Computed properties of LiBiOSe (P4/nmm)

LiBiOSe was built from AgBiOSe (P4/nmm; itself a constructed crystal) by replacing Ag by Li.

VASP relaxed the cell in HSE06, with PBE PAW potentials (Li_sv, O, Se, Bi_d), a 520 eV cutoff, Gaussian smearing of 0.1 eV, 25% exact exchange screened at 0.2 1/Å, and energies, forces and stresses corrected to twice the k-points along each axis by r2SCAN's change. That geometry also served for r2SCAN+rVV10 (VASP). A copy was also relaxed with r2SCAN (VASP) and the machine-learned potential SevenNet-l3i5.

Computing times, on virtual CPUs of a shared Intel Xeon server
Method | k-points | One run
HSE06 (VASP) | 4×4×2 | 5.2 min on 12 CPUs
r2SCAN (VASP) | 7×7×3 | 3.5 min on 1 CPU
r2SCAN+rVV10 (VASP) | 7×7×3 | 5.1 min on 1 CPU
MGGAC (VASP) | 7×7×3 | 2.6 min on 1 CPU
HSE12 (VASP) | 4×4×2 | 3 min on 12 CPUs
SevenNet-l3i5 | n/a | under 1 s on 1 CPU
One run is the wall time to compute the 8-atom cell from scratch, at fixed geometry with those k-points, plus any analysis of its bands, orbitals and charges, which differs between methods. Semilocal runs correct the energies, forces and stresses of HSE06 (VASP) for a coarse k-mesh, and a single run's time leaves them out.

Spin-orbit coupling is left out of the properties listed below, though the crystal holds Bi. The HSE06 k-mesh is coarse, which can put its gap about 0.05 eV off.

The crystal is tetragonal (P4/nmm). Its primitive cell in extended XYZ format, in Å:
8
Lattice="3.9553 0 0 0 3.9553 0 0 0 8.9836" pbc="T T T"
O 0 0 4.492
O 1.978 1.978 4.492
Se 1.978 0 7.411
Se 0 1.978 1.572
Li 0 0 0
Li 1.978 1.978 0
Bi 1.978 0 3.266
Bi 0 1.978 5.717

Bi has 4 O at 2.33 Å.

Band gap (eV): HSE06 gives 1.98, r2SCAN gives 1.57, r2SCAN+rVV10 gives 1.58
Formation energy (eV/atom): HSE06 gives −1.104, r2SCAN gives −1.206, SevenNet-l3i5 gives −1.075
Volume per atom (Å³): HSE06 gives 17.57, r2SCAN gives 17.77, SevenNet-l3i5 gives 18.10
Bulk modulus (GPa): SevenNet-l3i5 gives 70
Harmonic-mean electron mass (m_e): r2SCAN gives 0.273
Harmonic-mean hole mass (m_e): r2SCAN gives 0.75

In HSE06 the gap is indirect; the conduction edge is mainly Bi p.

At 0 K, SevenNet-l3i5 finds no imaginary vibration in a supercell of 32 atoms.